Relaxed structures: R-3m Bi2Te3(0001) on R-3m KNdTe2(0001)

2 cells of Bi2Te3(0001) on 2 of KNdTe2(0001), with [1-210] along [11-20]; the film is strained by +4.6% and +4.6% in the plane and −6.4% along its normal. The learned potential PET-MAD placed the film on the substrate, for up to three pairs of terminations. DFT then relaxed up to 6 Å on each side of the interface, with the rest of the substrate held and the rest of the film rigid, and the same atoms of each slab alone.

The interface (12 Bi, 6 K, 6 Nd and 30 Te atoms), relaxed in r2SCAN+rVV10:
54
Lattice="-2.2978 3.9799 0 -6.8934 -3.9799 0 0 0 67.2" pbc="T T F"
K -4.619 -0.016 6.924
Te -6.917 -1.343 8.874
Te -4.573 2.665 8.851
Nd -6.913 1.313 10.687
Nd -2.281 1.332 10.683
Te -4.596 0 12.498
Te 0 0 12.498
K -6.893 -1.327 14.784
K -2.298 -1.327 14.784
Te -4.596 -2.653 17.07
Te -2.298 1.327 17.07
Nd -4.596 0 18.842
Nd 0 0 18.842
Te -6.893 -1.327 20.613
Te -2.298 -1.327 20.613
K -4.596 -2.653 22.899
K -2.298 1.327 22.899
Te -4.596 0 25.185
Te 0 0 25.185
Nd -6.909 -1.336 26.974
Nd -2.285 -1.32 26.988
Te -6.918 1.312 28.723
Te -2.279 1.337 28.733
K -4.599 -0.004 30.801
Te -6.988 -1.387 33.338
Te -4.707 2.584 33.4
Bi -4.741 -0.09 35.025
Bi -2.384 3.924 34.976
Te -7.008 1.255 36.913
Te -2.382 1.272 36.904
Bi -6.996 -1.391 38.898
Bi -4.698 2.589 38.898
Te -4.701 -0.067 40.505
Te -2.403 3.913 40.505
Te -6.993 1.262 43.288
Te -2.398 1.262 43.288
Bi -6.99 -1.391 44.892
Bi -4.692 2.589 44.892
Te -4.698 -0.066 46.82
Te -2.4 3.914 46.82
Bi -6.996 1.262 48.748
Bi -2.4 1.262 48.748
Te -6.999 -1.393 50.355
Te -4.701 2.587 50.355
Te -4.696 -0.065 53.137
Te -2.398 3.915 53.137
Bi -6.99 1.262 54.742
Bi -2.394 1.262 54.742
Te -6.992 -1.391 56.676
Te -4.695 2.589 56.676
Bi -4.69 -0.064 58.66
Bi -2.392 3.916 58.66
Te -6.991 1.263 60.262
Te -2.395 1.263 60.262

The strained slab of R-3m Bi2Te3(0001) alone (12 Bi and 18 Te atoms), relaxed in r2SCAN+rVV10:
30
Lattice="-2.2978 3.9799 0 -6.8934 -3.9799 0 0 0 40.32" pbc="T T F"
Te -7.009 -1.4 6.709
Te -4.712 2.579 6.71
Bi -4.703 -0.069 8.315
Bi -2.405 3.911 8.315
Te -7.006 1.254 10.269
Te -2.41 1.255 10.268
Bi -7.003 -1.397 12.233
Bi -4.705 2.583 12.233
Te -4.708 -0.073 13.84
Te -2.41 3.907 13.84
Te -7 1.256 16.623
Te -2.404 1.256 16.623
Bi -6.997 -1.397 18.228
Bi -4.699 2.583 18.228
Te -4.705 -0.072 20.155
Te -2.407 3.908 20.155
Bi -7.003 1.256 22.083
Bi -2.407 1.256 22.083
Te -7.006 -1.4 23.69
Te -4.708 2.58 23.69
Te -4.702 -0.071 26.472
Te -2.404 3.909 26.472
Bi -6.997 1.256 28.077
Bi -2.401 1.256 28.077
Te -6.999 -1.397 30.011
Te -4.701 2.583 30.011
Bi -4.697 -0.07 31.995
Bi -2.399 3.91 31.995
Te -6.998 1.256 33.597
Te -2.402 1.256 33.597
